Relaxed crystal structures

Fe3Al4N5 (C222), relaxed in r2SCAN:
{"group": "C222", "cell": {"a": 4.286, "b": 27.882, "c": 4.336}, "sites": [["Fe", "4k", 0.25, 0.25, 0.7334], ["Fe", "8l", 0.2289, 0.2996, 0.2089], ["Al", "8l", 0.2486, 0.3807, 0.7467], ["Al", "8l", 0.2497, 0.0397, 0.2493], ["N", "2a", 0, 0, 0], ["N", "2c", 0.5, 0, 0.5], ["N", "4g", 0, 0.1566, 0], ["N", "4g", 0, 0.4205, 0], ["N", "4h", 0, 0.0793, 0.5], ["N", "4h", 0, 0.3401, 0.5]]}

Fe2Al2N (P-4m2), relaxed in r2SCAN:
{"group": "P-4m2", "cell": {"a": 2.99, "c": 6.741}, "sites": [["Fe", "2g", 0, 0.5, 0.4136], ["Al", "2g", 0, 0.5, 0.8232], ["N", "1a", 0, 0, 0]]}

FeAlN (P4/nmm), relaxed in r2SCAN:
{"group": "P4/nmm", "origin": 2, "cell": {"a": 2.844, "c": 7.433}, "sites": [["Fe", "2c", 0.25, 0.25, 0.4153], ["Al", "2c", 0.25, 0.25, 0.86], ["N", "2c", 0.25, 0.25, 0.1343]]}

Fe2IrAl2 (I4/mmm), relaxed in r2SCAN:
{"group": "I4/mmm", "cell": {"a": 2.976, "c": 14.45}, "sites": [["Ir", "2a", 0, 0, 0], ["Al", "4e", 0, 0, 0.3945], ["Fe", "4e", 0, 0, 0.2092]]}

Fe2PtAl2 (I4/mmm), relaxed in r2SCAN:
{"group": "I4/mmm", "cell": {"a": 3.028, "c": 14.301}, "sites": [["Pt", "2a", 0, 0, 0], ["Al", "4e", 0, 0, 0.3913], ["Fe", "4e", 0, 0, 0.208]]}

Fe2RhAl2 (I4/mmm), relaxed in r2SCAN:
{"group": "I4/mmm", "cell": {"a": 2.971, "c": 14.428}, "sites": [["Rh", "2a", 0, 0, 0], ["Al", "4e", 0, 0, 0.3953], ["Fe", "4e", 0, 0, 0.2087]]}

Fe2OsAl2 (I4/mmm), relaxed in r2SCAN:
{"group": "I4/mmm", "cell": {"a": 3.051, "c": 13.978}, "sites": [["Os", "2a", 0, 0, 0], ["Al", "4e", 0, 0, 0.3993], ["Fe", "4e", 0, 0, 0.2096]]}
